Relaxed structures: R-3 La4Ti3O12(10-14) on Pm-3m TlCl(100)

1 cell of La4Ti3O12(10-14) on 4 of TlCl(100), with [1-210] along [011]; the film is strained by −0.6% and −3.3% in the plane and +1.4% along its normal. The learned potential PET-MAD placed the film on the substrate, for up to three pairs of terminations. DFT then relaxed up to 6 Å on each side of the interface, with the rest of the substrate held and the rest of the film rigid, and the same atoms of each slab alone.

The interface (20 Cl, 20 La, 60 O, 15 Ti and 20 Tl atoms), relaxed in r2SCAN+rVV10:
135
Lattice="3.7962 3.7962 0 -7.5924 7.5924 0 0 0 53.76" pbc="T T F"
Tl -3.793 3.795 6.838
Tl -7.589 7.591 6.838
Cl -1.891 1.905 8.331
Cl -5.687 5.702 8.331
Cl -1.9 5.69 8.33
Cl -5.696 9.487 8.33
Tl 0 3.799 10.018
Tl -3.796 7.595 10.018
Tl 3.794 3.797 10.553
Tl -0.002 7.593 10.553
Cl -1.898 1.898 12.228
Cl 1.898 1.898 12.228
Cl -5.694 5.694 12.228
Cl -1.898 5.694 12.228
Tl 0 0 14.126
Tl -3.796 3.796 14.126
Tl 0 3.796 14.126
Tl -3.796 7.592 14.126
Cl -1.898 1.898 16.024
Cl 1.898 1.898 16.024
Cl -5.694 5.694 16.024
Cl -1.898 5.694 16.024
Tl 0 0 17.922
Tl -3.796 3.796 17.922
Tl 0 3.796 17.922
Tl -3.796 7.592 17.922
Cl -5.708 5.724 19.741
Cl 1.891 1.905 19.785
Cl 1.874 5.638 19.919
Cl -1.813 5.739 19.912
Tl 0.099 3.738 21.747
Tl -3.733 3.841 21.749
Tl -3.859 7.666 21.658
Tl -7.525 7.541 21.863
Cl -1.842 9.397 23.322
Cl 1.915 1.916 23.443
Cl 0.473 5.766 24.151
Tl -0.638 2.862 25.533
Cl -2.634 5.269 25.537
Tl -4.853 7.146 25.611
O -2.157 8.831 26.528
La -0.643 7.066 26.889
O -2.21 2.281 27.554
O 3.023 3.333 27.7
Ti -3.285 9.532 27.778
O 0.237 3.609 27.875
La 1.133 1.361 28.496
Ti 1.577 4.602 28.648
O -1.842 6.218 28.664
O -4.185 8.296 28.665
O -3.879 4.408 29.001
O -6.133 6.508 29.067
La -1.535 3.832 29.503
O -0.693 1.393 29.87
O 0.474 5.624 29.867
Ti -0.998 7.011 30.111
O 1.324 3.198 30.282
La -4.16 6.445 30.47
O -2.359 8.073 30.82
O -5.787 8.354 30.846
La -3.892 10.018 31.061
O -1.781 5.572 31.276
Ti 0.501 1.842 31.592
O -3.675 3.756 31.727
O -1.065 3.121 32.013
La 1.055 5.019 32.172
O -0.42 0.514 32.507
O -5.725 6.322 32.58
Ti -2.216 4.508 32.792
O 1.323 2.67 33.013
O -4.027 8.539 33.079
La -1.656 7.77 33.378
O -3.304 5.98 33.463
O -0.766 5.195 33.869
Ti -4.903 7.186 33.981
O -2.868 3.494 34.319
La -4.31 10.375 34.608
O 1.748 4.796 34.691
O -6.289 8.12 34.821
La -0.229 2.545 34.902
O -5.461 5.629 35.193
Ti 0.364 5.732 35.527
O -3.774 7.73 35.642
La -2.883 5.144 36.129
O -1.237 6.939 36.052
O -0.511 4.379 36.431
O 1.729 2.657 36.499
Ti -2.323 8.411 36.716
O -2.58 2.776 36.937
O -0.338 1.053 37.004
La -5.558 7.876 37.303
O -3.41 9.883 37.387
O -4.668 5.301 37.794
Ti 2.583 3.497 37.906
O -2.975 7.397 38.243
La -0.62 2.889 38.533
O -2.155 4.903 38.615
O 1.197 4.431 38.745
La -0.335 6.448 38.826
O -5.567 9.531 39.117
Ti -3.539 5.839 39.451
O -0.084 0.244 39.566
O -5.14 7.045 39.977
La -2.989 9.047 40.053
O -2.174 2.764 40.424
O -4.414 4.485 40.356
Ti -6.225 8.517 40.641
O -0.444 4.956 40.928
O -2.686 6.679 40.862
La 1.846 4.246 41.253
O 0.217 2.311 41.418
O -4.747 9.323 41.676
Ti -1.372 3.602 41.867
O -6.581 7.471 42.189
La -0.757 6.802 42.39
O -2.67 4.679 42.612
O -2.289 8.756 42.607
La -4.255 6.554 43.02
O -2.184 2.244 43.121
Ti -3.663 9.853 43.227
O 2.496 3.64 43.513
O -0.167 4.019 43.569
La 0.629 1.636 43.911
O -2.287 6.531 44.372
O -4.566 8.628 44.387
Ti 1.373 4.62 44.817
O -4.237 4.742 44.845
O -6.623 6.798 44.794
La -1.967 4.053 45.007
O -1.087 1.817 45.525
O -0.063 5.887 45.718
Ti -1.375 7.296 45.697
O 1.416 3.11 45.831
La -4.016 9.625 46.348
O -2.545 8.019 46.884

The strained slab of R-3 La4Ti3O12(10-14) alone (20 La, 60 O and 15 Ti atoms), relaxed in r2SCAN+rVV10:
95
Lattice="3.7962 3.7962 0 -7.5924 7.5924 0 0 0 33.6" pbc="T T F"
O -2.11 8.832 6.595
La -0.624 7.203 7.157
O -2.265 2.345 7.665
O 3.061 3.4 7.747
Ti -3.255 9.568 7.803
O 0.266 3.619 7.975
La 1.122 1.393 8.516
Ti 1.588 4.63 8.679
O -1.835 6.24 8.722
O -4.195 8.342 8.675
O -3.868 4.425 9.124
O -6.127 6.516 9.131
La -1.474 3.819 9.597
O -0.679 1.415 9.944
O 0.46 5.621 9.97
Ti -0.981 6.996 10.264
O 1.339 3.21 10.38
La -4.174 6.488 10.526
O -2.352 8.083 10.889
O -5.768 8.362 10.911
La -3.885 10.043 11.113
O -1.823 5.578 11.34
Ti 0.527 1.85 11.655
O -3.684 3.737 11.821
O -1.058 3.142 12.093
La 1.083 5.011 12.251
O -0.404 0.521 12.576
O -5.716 6.329 12.656
Ti -2.212 4.516 12.874
O 1.327 2.677 13.095
O -4.023 8.546 13.162
O -3.299 5.988 13.545
La -1.651 7.777 13.46
O -0.761 5.202 13.952
Ti -4.899 7.194 14.063
O -2.864 3.501 14.401
La -4.306 10.382 14.69
O 1.752 4.804 14.773
O -6.284 8.128 14.903
La -0.224 2.553 14.984
O -5.456 5.636 15.275
Ti 0.368 5.739 15.609
O -3.769 7.737 15.724
O -1.233 6.946 16.134
La -2.878 5.152 16.211
O -0.507 4.386 16.514
O 1.733 2.664 16.581
Ti -2.318 8.418 16.798
O -2.575 2.784 17.019
O -0.333 1.06 17.086
La -5.554 7.883 17.385
O -3.405 9.89 17.469
O -4.664 5.309 17.876
Ti 2.587 3.504 17.988
O -2.97 7.404 18.325
La -0.616 2.896 18.615
O -2.151 4.91 18.697
O 1.202 4.438 18.827
La -0.33 6.455 18.908
O -5.562 9.539 19.199
Ti -3.534 5.846 19.533
O -0.08 0.251 19.648
O -5.135 7.053 20.059
La -2.985 9.054 20.135
O -4.409 4.493 20.438
O -2.17 2.771 20.506
Ti -6.221 8.525 20.723
O -2.682 6.686 20.944
O -0.44 4.963 21.01
La 1.85 4.253 21.335
O 0.221 2.318 21.5
O -4.742 9.33 21.758
Ti -1.367 3.609 21.949
O -6.577 7.479 22.271
La -0.752 6.809 22.472
O -2.666 4.687 22.694
O -2.285 8.764 22.689
La -4.25 6.561 23.102
O -2.179 2.251 23.203
Ti -3.658 9.861 23.309
O 2.501 3.648 23.595
O -0.163 4.026 23.651
La 0.633 1.643 23.993
O -2.282 6.538 24.454
O -4.561 8.635 24.469
Ti 1.378 4.628 24.899
O -4.232 4.749 24.927
O -6.618 6.805 24.875
La -1.963 4.061 25.089
O -1.083 1.824 25.607
O -0.058 5.894 25.8
Ti -1.371 7.304 25.779
O 1.421 3.118 25.913
La -4.011 9.633 26.43
O -2.541 8.027 26.966

The interface (20 Cl, 20 La, 60 O, 15 Ti and 20 Tl atoms), relaxed in r2SCAN+rVV10:
135
Lattice="3.7962 3.7962 0 -7.5924 7.5924 0 0 0 53.76" pbc="T T F"
Tl -3.793 3.795 7.131
Tl -7.589 7.591 7.131
Cl -1.891 1.905 8.625
Cl -5.687 5.702 8.625
Cl -1.9 5.69 8.624
Cl -5.696 9.487 8.624
Tl 0 3.799 10.312
Tl -3.796 7.595 10.312
Tl 3.794 3.797 10.847
Tl -0.002 7.593 10.847
Cl -1.898 1.898 12.522
Cl 1.898 1.898 12.522
Cl -5.694 5.694 12.522
Cl -1.898 5.694 12.522
Tl 0 0 14.42
Tl -3.796 3.796 14.42
Tl 0 3.796 14.42
Tl -3.796 7.592 14.42
Cl -1.898 1.898 16.318
Cl 1.898 1.898 16.318
Cl -5.694 5.694 16.318
Cl -1.898 5.694 16.318
Tl 0 0 18.216
Tl -3.796 3.796 18.216
Tl 0 3.796 18.216
Tl -3.796 7.592 18.216
Cl -1.894 1.921 20.009
Cl -1.9 5.706 20.124
Cl -1.973 9.476 20.178
Cl -5.644 9.51 20.263
Tl -3.673 7.444 21.73
Tl -0.111 0.223 21.928
Tl -0.161 4.02 22.001
Cl -1.947 2.021 23.73
Tl -3.991 4.081 23.747
Cl -2.985 9.605 24.075
Cl 1.081 1.924 24.836
Cl -1.576 5.527 24.891
Tl -4.434 7.393 25.178
O -3.597 3.859 26.268
Tl 2.798 3.303 26.482
La -1.126 2.973 26.589
O 0.92 5.087 26.633
Ti -0.368 6.148 27.256
O -4.728 8.021 27.63
O -2.096 7.419 27.895
O -1.45 4.753 28.046
La -3.717 5.422 27.966
O 0.807 2.866 28.305
Ti -3.304 8.59 28.688
O -1.199 1.31 28.818
O 0.354 6.851 28.802
La -6.489 8.153 29.257
O -4.331 10.13 29.407
O -5.576 5.774 29.504
Ti 1.65 3.748 29.638
O -3.736 7.664 30.165
La -1.516 3.122 30.342
O -3.094 5.148 30.442
O 0.265 4.705 30.523
La -1.217 6.681 30.63
O 1.071 2.256 30.986
Ti -4.464 6.094 31.293
O 2.771 4.364 31.411
O -6.055 7.349 31.78
La -3.952 9.38 31.916
O -1.561 8.554 32.143
O 0.688 6.834 32.261
Ti 0.417 1.21 32.475
O -3.637 6.964 32.696
O -1.395 5.24 32.762
O -0.671 2.682 33.146
La 0.977 4.471 33.061
O 1.867 1.896 33.552
Ti -2.27 3.888 33.664
O 3.561 3.992 34.001
La -1.677 7.076 34.291
O -3.212 9.09 34.373
O -3.656 4.822 34.504
La -5.188 6.839 34.584
O 0.969 6.126 34.876
Ti -4.596 10.026 35.21
O -1.141 4.431 35.325
O 1.396 3.641 35.735
La -0.25 1.846 35.812
O -5.471 8.673 36.114
O -3.231 6.951 36.182
Ti 0.31 5.112 36.399
O -3.743 10.866 36.62
O -5.297 5.347 36.687
La -2.925 4.578 36.985
O -0.777 6.585 37.07
O 1.761 5.799 37.477
Ti -2.377 7.791 37.589
O -0.342 4.098 37.926
La -5.58 7.183 38.216
O 0.478 1.604 38.298
O -3.762 8.725 38.428
La 2.298 3.15 38.509
O -2.934 6.233 38.8
Ti -0.906 2.54 39.134
O -1.248 8.334 39.249
O -2.507 3.747 39.659
La -0.356 5.749 39.736
O 2.015 4.983 40.039
O -3.337 10.854 40.107
Ti -3.592 5.219 40.324
O -0.053 3.381 40.545
O -5.404 9.25 40.611
La -3.034 8.463 40.879
O -4.705 6.663 41.025
O -2.158 5.843 41.414
Ti -6.281 7.935 41.506
O -0.466 7.969 41.805
La 1.84 3.57 42.164
O 0.345 5.508 42.207
O -0.03 1.319 42.307
La -1.654 3.302 42.391
O -3.34 10.17 42.651
Ti -1.013 6.443 43.164
O -5.162 8.204 43.253
O -2.605 7.689 43.461
La -4.224 5.841 43.553
O 0.187 3.388 44.015
O -1.923 5.12 44.04
Ti -3.607 9.179 44.133
O -0.046 7.279 44.408
O 2.136 5.208 44.483
La 0.613 0.865 44.797
O -6.021 6.116 45.083
O -4.926 10.22 45.087
Ti 1.131 3.841 45.519
La -2.025 3.174 45.918
O 0.19 2.453 46.431
O 0.571 5.185 46.596

The strained slab of R-3 La4Ti3O12(10-14) alone (20 La, 60 O and 15 Ti atoms), relaxed in r2SCAN+rVV10:
95
Lattice="3.7962 3.7962 0 -7.5924 7.5924 0 0 0 33.6" pbc="T T F"
O 0.043 5.039 6.607
O -3.368 3.964 6.771
La -1.16 3.228 7.243
Ti -0.528 6.374 7.686
O -2.072 7.587 8.103
O -4.772 7.918 8.096
La -3.8 5.566 8.398
O -1.52 5.01 8.707
O 0.631 2.943 8.808
Ti -3.391 8.647 9.045
O -1.282 1.32 9.127
O 0.403 6.858 9.193
La -6.546 8.191 9.658
O -4.383 10.142 9.708
O -5.631 5.796 9.944
Ti 1.623 3.799 10.026
O -3.692 7.659 10.528
La -1.526 3.153 10.788
O -3.153 5.13 10.885
O 0.269 4.727 10.98
La -1.23 6.677 11.024
O 1.106 2.272 11.401
Ti -4.494 6.099 11.698
O 2.786 4.406 11.761
O -6.071 7.366 12.181
La -3.954 9.373 12.31
O -1.58 8.563 12.56
O 0.676 6.847 12.669
Ti 0.411 1.227 12.873
O -3.643 6.981 13.094
O -1.401 5.258 13.161
O -0.677 2.699 13.544
La 0.971 4.488 13.459
O 1.861 1.914 13.951
Ti -2.276 3.905 14.062
O 3.555 4.009 14.4
La -1.683 7.094 14.689
O -3.218 9.107 14.772
O -3.662 4.839 14.902
La -5.194 6.856 14.983
O 0.963 6.143 15.274
Ti -4.602 10.043 15.608
O -1.147 4.448 15.723
O 1.39 3.658 16.133
La -0.256 1.863 16.21
O -5.477 8.69 16.512
O -3.237 6.968 16.58
Ti 0.304 5.129 16.797
O -3.749 10.884 17.018
O -5.303 5.364 17.085
La -2.931 4.595 17.384
O -0.783 6.602 17.468
O 1.755 5.816 17.875
Ti -2.383 7.808 17.987
O -0.348 4.115 18.324
La -5.586 7.2 18.614
O 0.472 1.621 18.696
O -3.768 8.742 18.826
La 2.292 3.167 18.907
O -2.94 6.25 19.198
Ti -0.912 2.557 19.532
O -1.254 8.351 19.647
O -2.513 3.764 20.058
La -0.362 5.766 20.134
O 2.009 5 20.437
O -3.343 10.871 20.505
Ti -3.598 5.236 20.722
O -0.059 3.398 20.943
O -5.41 9.267 21.009
La -3.04 8.48 21.277
O -4.711 6.68 21.423
O -2.164 5.861 21.812
Ti -6.287 7.952 21.905
O -0.472 7.986 22.203
La 1.834 3.587 22.562
O 0.339 5.525 22.606
O -0.036 1.337 22.706
La -1.66 3.319 22.789
O -3.346 10.187 23.049
Ti -1.019 6.46 23.562
O -5.168 8.221 23.652
O -2.611 7.706 23.86
La -4.23 5.858 23.951
O 0.181 3.405 24.413
O -1.929 5.137 24.438
Ti -3.613 9.196 24.531
O -0.052 7.296 24.807
O 2.13 5.225 24.881
La 0.607 0.882 25.195
O -6.027 6.133 25.481
O -4.932 10.237 25.485
Ti 1.125 3.858 25.917
La -2.031 3.191 26.316
O 0.184 2.47 26.829
O 0.565 5.202 26.995
